Relaxed point defects in Ta4NbC4 (I4/m)

Each is one defect in a periodic cell, named by the atoms that it adds and removes. Nearby atoms may have rearranged, and its site needn't be the most stable one. Unless it was free, the lattice is the bulk crystal's, which may come from another functional.

Ir in place of one Ta atom (C32IrNb8Ta31), relaxed in r2SCAN:
72
Lattice="-6.9928 6.9928 0 6.9928 0 8.9498 13.9856 13.9856 17.8996" pbc="T T T"
C -1.381 4.182 2.238
Ta -4.844 7.741 2.234
Ta 1.36 2.734 4.496
C 0.7 4.879 4.465
C -2.104 6.302 4.474
Ta -2.739 8.334 4.472
C 4.189 1.384 6.714
Nb 3.5 3.501 6.721
Ta 0.763 4.843 6.716
C 2.804 5.613 6.711
Ta 2.149 7.741 6.718
Ta -0.773 9.136 6.736
C -1.381 11.175 6.715
Nb 6.992 0.029 8.951
C 6.337 2.117 8.951
Ta 5.651 4.23 8.951
Ta 2.749 5.634 8.951
C 4.882 6.315 8.951
C 2.111 7.705 8.951
Ta 4.227 8.358 8.951
Ir 1.548 9.882 8.951
C 0.686 11.893 8.951
Nb 3.484 10.489 11.125
C 8.379 2.803 11.151
Ta 7.752 4.811 11.186
Ta 4.836 6.231 11.181
C 4.177 8.379 11.182
Ta 6.226 9.153 11.194
C 5.604 11.18 11.196
C 2.802 12.598 11.18
Ta 2.161 14.743 11.188
Ta 9.736 5.648 13.418
Nb 6.998 6.998 13.428
C 9.107 7.685 13.434
C 6.313 9.102 13.425
Ta 8.352 9.727 13.406
Ta 5.67 11.248 13.434
C 7.693 11.872 13.437
C 4.888 13.295 13.429
Ta 4.254 15.327 13.43
Ta 11.829 6.231 15.671
C 11.17 8.379 15.67
C 8.379 9.796 15.701
Nb 10.476 10.489 15.727
Ta 7.752 11.804 15.665
C 9.795 12.598 15.672
Ta 9.154 14.743 15.664
Ta 6.226 16.145 15.658
C 5.604 18.173 15.656
Nb 13.972 7.019 17.901
C 13.307 9.091 17.901
Ta 12.638 11.251 17.901
Ta 9.734 12.623 17.901
C 11.878 13.305 17.901
C 9.099 14.666 17.901
Ta 11.198 15.314 17.901
Ta 8.335 16.737 17.901
C 7.691 18.885 17.901
C 15.368 9.8 20.147
Ta 14.749 11.836 20.135
Ta 11.834 13.225 20.139
C 11.181 15.37 20.138
Ta 13.213 16.129 20.116
Nb 10.493 17.486 20.131
C 9.797 19.599 20.14
Ta 16.728 12.641 22.384
Nb 13.991 13.99 22.374
C 16.1 14.678 22.368
C 13.305 16.094 22.376
Ta 12.663 18.24 22.368
Ta 18.827 13.225 24.612
C 15.368 16.793 24.605

Ir in place of one Nb atom (C32IrNb7Ta32), relaxed in r2SCAN:
72
Lattice="-6.9928 6.9928 0 6.9928 0 8.9498 13.9856 13.9856 17.8996" pbc="T T T"
Ir 0 0 0
C -1.385 4.186 2.24
Ta -4.834 7.757 2.226
Ta 1.346 2.742 4.482
C 0.689 4.883 4.478
C -2.11 6.303 4.478
Nb 0 6.993 4.511
Ta -2.742 8.338 4.468
C 4.196 1.381 6.72
Nb 3.496 3.496 6.724
Ta 0.764 4.834 6.724
C 2.796 5.612 6.72
Ta 2.159 7.757 6.724
Ta -0.764 9.151 6.724
C -1.385 11.179 6.709
C 6.307 2.086 8.95
Ta 5.653 4.286 8.95
Ta 2.719 5.66 8.95
C 4.883 6.296 8.95
Nb 6.993 6.993 8.95
C 2.086 7.678 8.95
Ta 4.286 8.333 8.95
Ta 1.333 9.712 8.95
C 0.697 11.876 8.95
C 8.374 2.796 11.18
Ta 7.752 4.831 11.197
Ta 4.831 6.234 11.197
C 4.186 8.378 11.19
Ta 6.234 9.155 11.197
Nb 3.496 10.489 11.175
C 5.612 11.189 11.18
C 2.807 12.601 11.19
Ta 2.162 14.745 11.197
Ta 9.735 5.647 13.418
C 9.103 7.682 13.427
C 6.303 9.103 13.427
Ta 8.338 9.735 13.418
Ta 5.647 11.244 13.432
C 7.682 11.876 13.422
C 4.883 13.296 13.422
Ta 4.251 15.331 13.432
Ta 11.824 6.234 15.653
C 11.179 8.378 15.659
C 8.374 9.789 15.67
Nb 10.489 10.489 15.674
Ta 7.752 11.824 15.653
C 9.8 12.601 15.659
Ta 9.155 14.745 15.653
Ta 6.234 16.147 15.653
C 5.612 18.182 15.67
C 13.289 9.102 17.9
Ta 12.653 11.266 17.9
Ta 9.699 12.645 17.9
C 11.899 13.3 17.9
C 9.102 14.682 17.9
Ta 11.266 15.318 17.9
Ta 8.333 16.692 17.9
C 7.678 18.892 17.9
C 15.371 9.8 20.14
Ta 14.75 11.827 20.125
Ta 11.827 13.221 20.125
C 11.189 15.367 20.129
Ta 13.221 16.144 20.125
Nb 10.489 17.482 20.125
C 9.789 19.597 20.129
Nb 13.986 13.986 22.338
Ta 16.727 12.64 22.381
C 16.096 14.675 22.372
C 13.296 16.096 22.372
Ta 12.64 18.237 22.368
Ta 18.82 13.221 24.624
C 15.371 16.793 24.609

Ir in place of one C atom (C31IrNb8Ta32), relaxed in r2SCAN:
72
Lattice="-6.9928 6.9928 0 6.9928 0 8.9498 13.9856 13.9856 17.8996" pbc="T T T"
C -1.366 4.163 2.237
Ta -4.809 7.747 2.248
Ta 1.354 2.718 4.497
C 0.712 4.871 4.526
C -2.084 6.294 4.459
Ta -2.708 8.314 4.46
C 4.199 1.361 6.681
Nb 3.499 3.482 6.659
Ta 0.766 4.854 6.703
C 2.829 5.612 6.702
Ta 2.184 7.747 6.705
Ta -0.742 9.139 6.723
C -1.366 11.156 6.715
C 6.293 2.089 8.951
Ta 4.972 3.903 8.951
Ta 2.712 5.672 8.951
C 4.927 6.282 8.951
C 2.113 7.705 8.951
Ta 4.246 8.36 8.951
Ta 1.412 9.698 8.951
Ir 0.045 12.029 8.951
C 8.399 2.785 11.206
Ta 4.876 6.211 11.159
C 4.215 8.374 11.186
Ta 6.249 9.166 11.198
Nb 3.513 10.493 11.171
C 5.625 11.192 11.199
C 2.824 12.608 11.193
Ta 2.163 14.749 11.2
Ta 7.848 4.813 11.342
Ta 9.77 5.669 13.445
Nb 7.012 6.985 13.417
C 9.13 7.682 13.435
C 6.319 9.091 13.426
Ta 8.347 9.711 13.405
Ta 5.668 11.238 13.418
C 7.705 11.864 13.376
C 4.909 13.287 13.443
Nb 7.012 13.978 13.435
Ta 4.284 15.307 13.442
Ta 7.848 11.806 15.51
C 8.399 9.778 15.646
Ta 11.868 6.211 15.693
C 11.208 8.374 15.666
Nb 10.505 10.493 15.681
C 9.817 12.608 15.659
Ta 9.156 14.749 15.652
Ta 6.249 16.159 15.654
C 5.625 18.185 15.653
C 13.284 9.25 17.901
Ta 12.654 11.258 17.901
Ta 9.814 12.618 17.901
C 11.878 13.276 17.901
Nb 13.974 13.986 17.901
Nb 7.088 14.378 17.9
C 9.141 14.701 17.901
Ta 11.214 15.259 17.901
Ta 8.449 16.84 17.901
C 7.686 18.903 17.901
C 15.388 9.819 20.144
Ta 14.752 11.847 20.149
Ta 13.243 16.131 20.129
C 9.822 19.598 20.15
Ta 11.843 13.226 20.153
C 11.191 15.346 20.171
Nb 10.492 17.468 20.193
Ta 16.763 12.661 22.357
C 16.123 14.674 22.366
C 13.312 16.084 22.375
Ta 12.66 18.231 22.384
Ta 18.836 13.226 24.599
C 15.388 16.812 24.608
